Relaxed structures from a DFT study of these cases:
- MoOF4 adsorbed on wurtzite CoO(0001) with 5.7 bridging OH per nm² (a model of cobalt's native oxide)
- the reaction MoOF4 → MoOF3* + F* on wurtzite CoO(0001) with 5.7 bridging OH per nm² (a model of cobalt's native oxide)
- the reaction O-H* + MoOF4 → O-MoF4(OH)* on wurtzite CoO(0001) with 5.7 bridging OH per nm² (a model of cobalt's native oxide)

They can include metastable forms and reference structures, such as a clean host or a free molecule. Learned potentials proposed many of the starting structures, and made any amorphous part.

A slab (Co48H16O56), relaxed in r2SCAN+rVV10 with the first 40 atoms held:
120
Lattice="12.7368 0 0 -6.3684 11.0304 0 0 0 27.5" pbc="T T F"
H 1.754 0.906 6.001
H 8.122 0.905 6.001
H 0.161 3.662 6
H 6.529 3.664 6.001
H -1.429 6.42 6.001
H 4.937 6.42 6.001
H -3.023 9.176 6.001
H 3.343 9.178 6.001
O 1.616 0.842 6.953
O 7.983 0.842 6.953
O 4.662 0.851 7.036
O 11.029 0.853 7.035
O 0.023 3.598 6.952
O 3.07 3.609 7.035
O 6.391 3.6 6.953
O 9.437 3.61 7.036
O -1.568 6.356 6.953
O 1.477 6.366 7.036
O 4.799 6.357 6.953
O 7.845 6.368 7.035
O -3.161 9.113 6.953
O -0.115 9.124 7.035
O 3.206 9.114 6.953
O 6.253 9.126 7.036
Co -0.131 1.685 7.573
Co 6.238 1.686 7.574
Co -1.722 4.443 7.574
Co 4.645 4.444 7.574
Co -3.314 7.199 7.574
Co 3.053 7.201 7.574
Co -4.906 9.958 7.574
Co 1.46 9.959 7.574
Co 3.228 1.888 7.74
Co 9.595 1.89 7.74
Co 1.635 4.645 7.739
Co 8.002 4.647 7.74
Co 0.044 7.403 7.741
Co 6.411 7.405 7.74
Co -1.55 10.16 7.74
Co 4.818 10.162 7.739
O -0.066 1.834 9.521
O 6.337 1.819 9.529
O -1.59 4.648 9.489
O 4.713 4.561 9.505
O -3.26 7.335 9.533
O 3.151 7.33 9.511
O -4.829 10.1 9.52
O 1.561 10.096 9.522
O 3.219 1.812 9.697
O 9.542 1.857 9.692
O 1.609 4.631 9.687
O 7.958 4.638 9.697
O 0.054 7.39 9.702
O 6.409 7.394 9.715
O -1.563 10.123 9.708
O 4.789 10.159 9.709
Co 1.546 0.922 10.129
Co -0.027 3.686 10.132
Co 6.323 3.666 10.126
Co 4.757 6.415 10.081
Co -1.611 6.486 10.128
Co -3.217 9.192 10.137
Co 3.154 9.174 10.136
Co 7.919 0.894 10.202
Co 3.165 3.662 10.346
Co 9.592 3.73 10.27
Co 4.809 0.928 10.44
Co 11.126 0.972 10.41
Co 1.618 6.457 10.42
Co 0.027 9.221 10.423
Co 6.366 9.239 10.402
Co 7.962 6.452 10.452
O 1.499 0.847 12.05
O -0.025 3.625 12.047
O 4.841 6.259 11.993
O -1.605 6.465 12.047
O 3.229 8.979 12.048
O 7.953 0.737 12.122
O 6.275 3.67 12.054
O -3.249 9.13 12.061
O 9.691 3.797 12.207
O 3.078 3.593 12.301
O 4.844 0.939 12.416
O 11.049 1.02 12.417
O 1.638 6.428 12.392
O 0.05 9.205 12.4
O 6.296 9.255 12.42
O 7.914 6.386 12.497
Co 4.701 4.488 12.716
Co -1.47 4.698 12.741
Co 0.021 1.86 12.774
Co 3.35 7.216 12.797
Co -3.141 7.362 12.79
Co -4.742 10.12 12.778
Co 6.512 1.9 12.865
Co 9.33 1.97 12.895
Co 7.914 4.401 12.877
Co 6.232 7.339 12.855
Co 1.754 10.005 12.863
Co 4.589 10.154 12.884
Co 3.048 1.736 13.01
Co 1.456 4.525 13.043
Co -1.691 10.06 13.023
Co -0.074 7.332 13.05
O 7.897 2.769 13.928
O 1.399 2.622 14.108
O -0.135 5.453 14.108
O -1.762 8.183 14.101
O -3.361 10.91 14.084
O 4.764 7.358 14.298
O 3.167 10.218 14.286
O 5.003 4.802 14.748
H 4.983 5.804 14.816
H 4.641 8.095 14.906
H 3.105 10.95 14.908
H 5.874 4.489 15.028
H -3.456 10.921 15.039
H 1.295 2.58 15.062
H -0.284 5.389 15.054
H -1.866 8.188 15.055

A slab (Co48H16O56), relaxed in r2SCAN+rVV10 with the first 40 atoms held:
120
Lattice="12.7368 0 0 -6.3684 11.0304 0 0 0 27.5" pbc="T T F"
H 1.754 0.906 6.001
H 8.122 0.905 6.001
H 0.161 3.662 6
H 6.529 3.664 6.001
H -1.429 6.42 6.001
H 4.937 6.42 6.001
H -3.023 9.176 6.001
H 3.343 9.178 6.001
O 1.616 0.842 6.953
O 7.983 0.842 6.953
O 4.662 0.851 7.036
O 11.029 0.853 7.035
O 0.023 3.598 6.952
O 3.07 3.609 7.035
O 6.391 3.6 6.953
O 9.437 3.61 7.036
O -1.568 6.356 6.953
O 1.477 6.366 7.036
O 4.799 6.357 6.953
O 7.845 6.368 7.035
O -3.161 9.113 6.953
O -0.115 9.124 7.035
O 3.206 9.114 6.953
O 6.253 9.126 7.036
Co -0.131 1.685 7.573
Co 6.238 1.686 7.574
Co -1.722 4.443 7.574
Co 4.645 4.444 7.574
Co -3.314 7.199 7.574
Co 3.053 7.201 7.574
Co -4.906 9.958 7.574
Co 1.46 9.959 7.574
Co 3.228 1.888 7.74
Co 9.595 1.89 7.74
Co 1.635 4.645 7.739
Co 8.002 4.647 7.74
Co 0.044 7.403 7.741
Co 6.411 7.405 7.74
Co -1.55 10.16 7.74
Co 4.818 10.162 7.739
O -0.051 1.847 9.517
O 6.345 1.788 9.511
O 4.753 4.546 9.511
O -1.643 4.605 9.518
O 3.161 7.303 9.511
O -3.236 7.362 9.518
O -4.828 10.12 9.518
O 1.568 10.061 9.511
O 3.231 1.842 9.702
O 9.558 1.903 9.704
O 1.639 4.599 9.701
O 7.965 4.661 9.704
O 0.047 7.357 9.703
O 6.373 7.418 9.705
O -1.546 10.115 9.702
O 4.781 10.175 9.704
Co 1.563 0.943 10.129
Co 7.947 0.875 10.123
Co 6.354 3.633 10.124
Co -0.03 3.699 10.129
Co 4.763 6.39 10.125
Co -1.622 6.458 10.13
Co 3.17 9.148 10.123
Co -3.214 9.215 10.13
Co 4.809 0.92 10.413
Co 11.139 0.987 10.394
Co 3.216 3.678 10.414
Co 9.546 3.745 10.393
Co 1.624 6.434 10.413
Co 7.953 6.503 10.394
Co 0.031 9.193 10.414
Co 6.361 9.261 10.393
O 8.022 0.679 12.027
O 6.43 3.436 12.028
O 4.837 6.194 12.03
O 3.242 8.952 12.028
O 1.535 0.898 12.051
O -0.058 3.654 12.05
O -1.651 6.411 12.052
O -3.243 9.169 12.052
O 4.82 0.893 12.386
O 11.08 1.032 12.401
O 3.228 3.651 12.387
O 9.488 3.791 12.401
O 1.634 6.407 12.386
O 7.894 6.549 12.402
O 0.042 9.165 12.387
O 6.303 9.308 12.402
Co 6.532 1.682 12.828
Co 0.044 1.89 12.768
Co 4.94 4.44 12.829
Co -1.548 4.647 12.768
Co 3.345 7.198 12.827
Co -3.141 7.405 12.769
Co 1.753 9.955 12.828
Co -4.732 10.164 12.768
Co 9.357 1.878 12.873
Co 7.764 4.637 12.874
Co 6.171 7.396 12.875
Co 4.579 10.151 12.875
Co 3.09 1.769 13.03
Co 1.497 4.526 13.029
Co -0.095 7.284 13.03
Co -1.688 10.042 13.03
O 1.422 2.656 14.094
O -0.169 5.413 14.095
O -1.762 8.17 14.095
O -3.353 10.93 14.095
O 7.917 1.966 14.254
O 6.325 4.724 14.255
O 4.729 7.487 14.253
O 3.136 10.243 14.253
H 7.771 2.734 14.819
H 6.181 5.491 14.822
H 4.583 8.254 14.818
H 2.988 11.01 14.817
H 1.31 2.651 15.047
H -0.283 5.406 15.048
H -1.875 8.163 15.048
H -3.466 10.923 15.048

A slab (Co48F4H16MoO57), relaxed in r2SCAN+rVV10 with the first 40 atoms held:
126
Lattice="12.7368 0 0 -6.3684 11.0304 0 0 0 27.5" pbc="T T F"
H 1.754 0.906 6.001
H 8.122 0.905 6.001
H 0.161 3.662 6
H 6.529 3.664 6.001
H -1.429 6.42 6.001
H 4.937 6.42 6.001
H -3.023 9.176 6.001
H 3.343 9.178 6.001
O 1.616 0.842 6.953
O 7.983 0.842 6.953
O 4.662 0.851 7.036
O 11.029 0.853 7.035
O 0.023 3.598 6.952
O 3.07 3.609 7.035
O 6.391 3.6 6.953
O 9.437 3.61 7.036
O -1.568 6.356 6.953
O 1.477 6.366 7.036
O 4.799 6.357 6.953
O 7.845 6.368 7.035
O -3.161 9.113 6.953
O -0.115 9.124 7.035
O 3.206 9.114 6.953
O 6.253 9.126 7.036
Co -0.131 1.685 7.573
Co 6.238 1.686 7.574
Co -1.722 4.443 7.574
Co 4.645 4.444 7.574
Co -3.314 7.199 7.574
Co 3.053 7.201 7.574
Co -4.906 9.958 7.574
Co 1.46 9.959 7.574
Co 3.228 1.888 7.74
Co 9.595 1.89 7.74
Co 1.635 4.645 7.739
Co 8.002 4.647 7.74
Co 0.044 7.403 7.741
Co 6.411 7.405 7.74
Co -1.55 10.16 7.74
Co 4.818 10.162 7.739
O -0.011 1.825 9.509
O 6.33 1.842 9.502
O -1.684 4.565 9.53
O 4.709 4.605 9.512
O -3.236 7.361 9.514
O 3.124 7.37 9.533
O -4.841 10.118 9.53
O 1.545 10.091 9.51
O 3.175 1.877 9.681
O 9.596 1.865 9.702
O 1.595 4.615 9.692
O 7.991 4.623 9.706
O 0.003 7.332 9.689
O 6.377 7.381 9.7
O -1.575 10.1 9.674
O 4.774 10.1 9.706
Co 7.938 0.908 10.097
Co -0.052 3.68 10.115
Co 6.318 3.698 10.087
Co -1.65 6.419 10.128
Co 1.572 0.919 10.168
Co 4.726 6.444 10.157
Co -3.227 9.206 10.155
Co 3.119 9.202 10.212
Co 4.763 0.922 10.323
Co 11.181 0.92 10.365
Co 3.177 3.708 10.416
Co 1.595 6.447 10.408
Co 7.963 6.473 10.397
Co 0.002 9.183 10.379
Co 6.368 9.211 10.432
Co 9.535 3.682 10.455
O 7.945 0.859 12.007
O -0.108 3.604 12.029
O 6.303 3.618 11.991
O -1.696 6.331 12.04
O 1.58 0.873 12.065
O 4.731 6.356 12.076
O -3.216 9.153 12.066
O 3.06 9.181 12.133
O 4.737 0.862 12.235
O 11.234 0.88 12.325
O 0.016 9.099 12.309
O 3.163 3.7 12.358
O 1.6 6.404 12.383
O 7.959 6.465 12.369
O 6.388 9.198 12.412
O 9.457 3.617 12.493
Co 6.359 1.791 12.585
Co 0.091 1.864 12.76
Co -1.604 4.57 12.781
Co 4.812 4.583 12.833
Co -3.133 7.394 12.77
Co 3.225 7.373 12.759
Co -4.698 10.137 12.813
Co 9.477 1.672 12.905
Co 7.753 4.558 12.944
Co 1.531 10.147 12.95
Co 1.455 4.511 13.024
Co -0.144 7.248 13.001
Co 3.14 1.764 13.138
Co 6.24 7.291 13.067
Co -1.649 10.033 13.124
Co 4.646 10.049 13.058
O 9.445 0.03 14.126
O 1.397 2.659 14.082
O -0.216 5.365 14.068
O 6.246 5.352 14.114
O -1.745 8.117 14.103
O 4.59 8.16 14.092
O -3.327 10.923 14.103
O 7.329 2.39 14.254
F 0.013 10.952 14.316
F 4.676 2.633 14.426
H 1.31 2.646 15.039
H 6.168 5.074 15.035
H -0.305 5.365 15.024
H 4.475 8.108 15.045
H 9.205 0.117 15.056
H -1.832 8.109 15.06
H -3.208 10.969 15.058
Mo 6.234 1.772 15.493
F 4.807 0.713 16.203
F 7.534 0.988 16.641
O 6.079 3.296 16.631
H 6.666 3.241 17.397
